Relaxed crystal structures

Ni(OH)F (R3m), relaxed in r2SCAN+U+rVV10:
{"group": "R3m", "cell": {"a": 3.069, "c": 14.166}, "sites": [["Ni", "3a", 0, 0, 0], ["O", "3a", 0, 0, 0.3979], ["H", "3a", 0, 0, 0.4667], ["F", "3a", 0, 0, 0.5876]]}

Ni3Si2O5(OH)4 (P31m), relaxed in r2SCAN:
{"group": "P31m", "cell": {"a": 5.291, "c": 7.267}, "sites": [["Ni", "3c", 0.3325, 0, 0], ["H", "1a", 0, 0, 0.2796], ["H", "3c", 0.6559, 0, 0.7337], ["Si", "2b", "1/3", "2/3", 0.3779], ["O", "1a", 0, 0, 0.1473], ["O", "2b", "1/3", "2/3", 0.1581], ["O", "3c", 0.5145, 0, 0.4611], ["O", "3c", 0.6653, 0, 0.8661]]}

Ca2NiO3Cl (P4/nmm), relaxed in r2SCAN+U+rVV10:
{"group": "P4/nmm", "origin": 2, "cell": {"a": 3.713, "c": 13.835}, "sites": [["Ca", "2c", 0.25, 0.25, 0.0919], ["Ca", "2c", 0.25, 0.25, 0.3346], ["Ni", "2c", 0.25, 0.25, 0.7929], ["O", "2c", 0.25, 0.25, 0.9306], ["O", "4f", 0.75, 0.25, 0.227], ["Cl", "2c", 0.25, 0.25, 0.5815]]}

Ca2NiO3Br (P4/nmm), relaxed in r2SCAN+U+rVV10:
{"group": "P4/nmm", "origin": 2, "cell": {"a": 3.731, "c": 14.834}, "sites": [["Ca", "2c", 0.25, 0.25, 0.0857], ["Ca", "2c", 0.25, 0.25, 0.3099], ["Ni", "2c", 0.25, 0.25, 0.8072], ["O", "2c", 0.25, 0.25, 0.9354], ["O", "4f", 0.75, 0.25, 0.2106], ["Br", "2c", 0.25, 0.25, 0.5953]]}

Ni2(TeO3)Cl2 (P21/m), relaxed in r2SCAN+U+rVV10:
{"group": "P2_1/m", "cell": {"a": 5.025, "b": 6.651, "c": 8.026, "beta": 106.1}, "sites": [["Ni", "2a", 0, 0, 0], ["Ni", "2e", 0.2692, 0.25, 0.8014], ["Te", "2e", 0.6072, 0.25, 0.2583], ["Cl", "2e", 0.1645, 0.25, 0.5013], ["Cl", "2e", 0.7465, 0.25, 0.7937], ["O", "2e", 0.2611, 0.25, 0.0696], ["O", "4f", 0.238, 0.541, 0.8387]]}
